Relaxed structures: R-3m Sb(0001) on Fm-3m Au(111)

4 cells of Sb(0001) on 9 of Au(111), with [11-20] along [10-1]; the film is strained by +0.7% and +0.7% in the plane and −0.9% along its normal. The learned potential PET-MAD placed the film on the substrate, for up to three pairs of terminations. DFT then relaxed up to 6 Å on each side of the interface, with the rest of the substrate held and the rest of the film rigid, and the same atoms of each slab alone.

The interface (Au45Sb32), relaxed in r2SCAN+rVV10:
77
Lattice="8.722 0 0 -4.361 7.5535 0 0 0 38.4" pbc="T T F"
Au 0.001 1.676 6.843
Au 2.909 1.676 6.843
Au 5.816 1.676 6.843
Au -1.452 4.194 6.843
Au 1.455 4.194 6.843
Au 4.362 4.194 6.843
Au -2.906 6.712 6.843
Au 0.001 6.712 6.843
Au 2.909 6.712 6.843
Au 1.454 2.514 9.271
Au 4.361 2.514 9.271
Au 7.269 2.514 9.271
Au 0 5.032 9.271
Au 2.907 5.032 9.271
Au 5.815 5.032 9.271
Au -1.454 7.55 9.271
Au 1.454 7.55 9.271
Au 4.361 7.55 9.271
Au 1.454 0.839 11.642
Au 4.361 0.839 11.642
Au 7.268 0.839 11.642
Au 0 3.357 11.642
Au 2.907 3.357 11.642
Au 5.815 3.357 11.642
Au -1.454 5.875 11.642
Au 1.454 5.875 11.642
Au 4.361 5.875 11.642
Au 0.035 1.661 14.007
Au 2.934 1.656 13.979
Au 5.856 1.65 13.978
Au -1.425 4.174 13.966
Au 1.484 4.175 13.962
Au 4.39 4.178 13.98
Au -2.875 6.69 14.005
Au 0.03 6.695 13.966
Au 2.936 6.686 14.007
Au 4.429 2.47 16.334
Au 0.051 4.999 16.318
Au -1.395 2.472 16.385
Au 1.512 2.466 16.385
Au -2.867 5.007 16.375
Au 2.972 4.994 16.388
Au -4.315 7.515 16.378
Au -1.419 7.519 16.374
Au 1.513 7.513 16.386
Sb 6.533 3.746 18.812
Sb 2.169 3.756 18.812
Sb 0 7.532 18.812
Sb 4.358 7.528 19.043
Sb 4.366 2.486 20.335
Sb 0.015 2.515 20.449
Sb -2.138 6.242 20.437
Sb 2.168 6.242 20.45
Sb 2.179 1.218 22.596
Sb 6.551 1.222 22.59
Sb 0.009 5 22.647
Sb 4.369 5.011 22.596
Sb -2.153 3.731 24.132
Sb 2.208 3.731 24.132
Sb -4.334 7.508 24.132
Sb 0.027 7.508 24.132
Sb 0.027 2.472 26.373
Sb 4.388 2.472 26.373
Sb -2.153 6.249 26.373
Sb 2.208 6.249 26.373
Sb 2.213 1.217 27.847
Sb 6.574 1.217 27.847
Sb 0.033 4.994 27.847
Sb 4.394 4.994 27.847
Sb -2.15 3.736 30.144
Sb 2.211 3.736 30.144
Sb -4.33 7.513 30.144
Sb 0.031 7.513 30.144
Sb 0.029 2.477 31.631
Sb 4.39 2.477 31.631
Sb -2.152 6.254 31.631
Sb 2.209 6.254 31.631

The strained slab of R-3m Sb(0001) alone (Sb32), relaxed in r2SCAN+rVV10:
32
Lattice="8.722 0 0 -4.361 7.5535 0 0 0 25.92" pbc="T T F"
Sb 2.141 3.767 6.552
Sb 6.502 3.767 6.551
Sb -0.039 7.543 6.552
Sb 4.322 7.543 6.552
Sb -0.031 2.503 8.063
Sb 4.33 2.503 8.063
Sb -2.211 6.28 8.063
Sb 2.15 6.28 8.063
Sb 2.152 1.238 10.347
Sb 6.513 1.238 10.347
Sb -0.029 5.015 10.347
Sb 4.332 5.015 10.347
Sb 2.166 3.749 11.85
Sb 6.527 3.749 11.85
Sb -0.015 7.526 11.85
Sb 4.346 7.526 11.85
Sb -0.015 2.49 14.09
Sb 4.346 2.49 14.09
Sb -2.195 6.267 14.09
Sb 2.166 6.267 14.09
Sb 2.171 1.235 15.565
Sb 6.532 1.235 15.565
Sb -0.01 5.012 15.565
Sb 4.351 5.012 15.565
Sb 2.169 3.754 17.861
Sb 6.53 3.754 17.861
Sb -0.012 7.531 17.861
Sb 4.349 7.531 17.861
Sb -0.014 2.495 19.349
Sb 4.347 2.495 19.349
Sb -2.194 6.272 19.349
Sb 2.167 6.272 19.349
